Relaxed structures: F-43m CdSe(110) on P-4m2 CdZnTe2(112) [zincblende (110)]

2 cells of CdSe(110) on 1 of CdZnTe2(112), with [001] along [1-10]; the film is strained by +3.5% and +2.5% in the plane and −2.6% along its normal. The learned potential PET-MAD placed the film on the substrate, for up to three pairs of terminations. DFT then relaxed up to 6 Å on each side of the interface, with the rest of the substrate held and the rest of the film rigid, and the same atoms of each slab alone.

The strained slab of F-43m CdSe(110) alone (22 Cd and 22 Se atoms), relaxed in r2SCAN+rVV10:
44
Lattice="6.2657 0 0 0 8.9427 0 0 0 34.56" pbc="T T F"
Se 1.292 4.459 6.638
Se 1.292 8.931 6.638
Cd 2.453 2.224 7.318
Cd 2.452 6.696 7.32
Cd 6.032 4.455 8.778
Cd 6.034 8.929 8.777
Se 4.54 2.22 8.899
Se 4.542 6.692 8.894
Se 1.399 4.449 10.941
Se 1.399 8.919 10.942
Cd 2.898 2.214 11.021
Cd 2.902 6.684 11.018
Se 4.571 2.205 13.071
Cd 6.069 4.44 13.072
Se 4.571 6.676 13.071
Cd 6.069 8.911 13.072
Cd 2.936 2.204 15.176
Se 1.438 4.44 15.175
Cd 2.936 6.676 15.176
Se 1.438 8.912 15.175
Se 4.571 2.205 17.279
Cd 6.069 4.44 17.279
Se 4.571 6.676 17.279
Cd 6.069 8.911 17.279
Cd 2.936 2.204 19.383
Se 1.438 4.44 19.382
Cd 2.936 6.676 19.383
Se 1.438 8.912 19.382
Se 4.571 2.205 21.486
Cd 6.069 4.44 21.487
Se 4.571 6.676 21.486
Cd 6.069 8.911 21.487
Cd 2.9 2.215 23.539
Cd 2.9 6.686 23.539
Se 1.402 4.451 23.614
Se 1.402 8.922 23.614
Se 4.544 2.225 25.66
Se 4.544 6.697 25.66
Cd 6.034 4.461 25.785
Cd 6.034 8.932 25.785
Cd 2.455 2.229 27.236
Cd 2.455 6.7 27.236
Se 1.296 4.464 27.922
Se 1.296 8.935 27.922
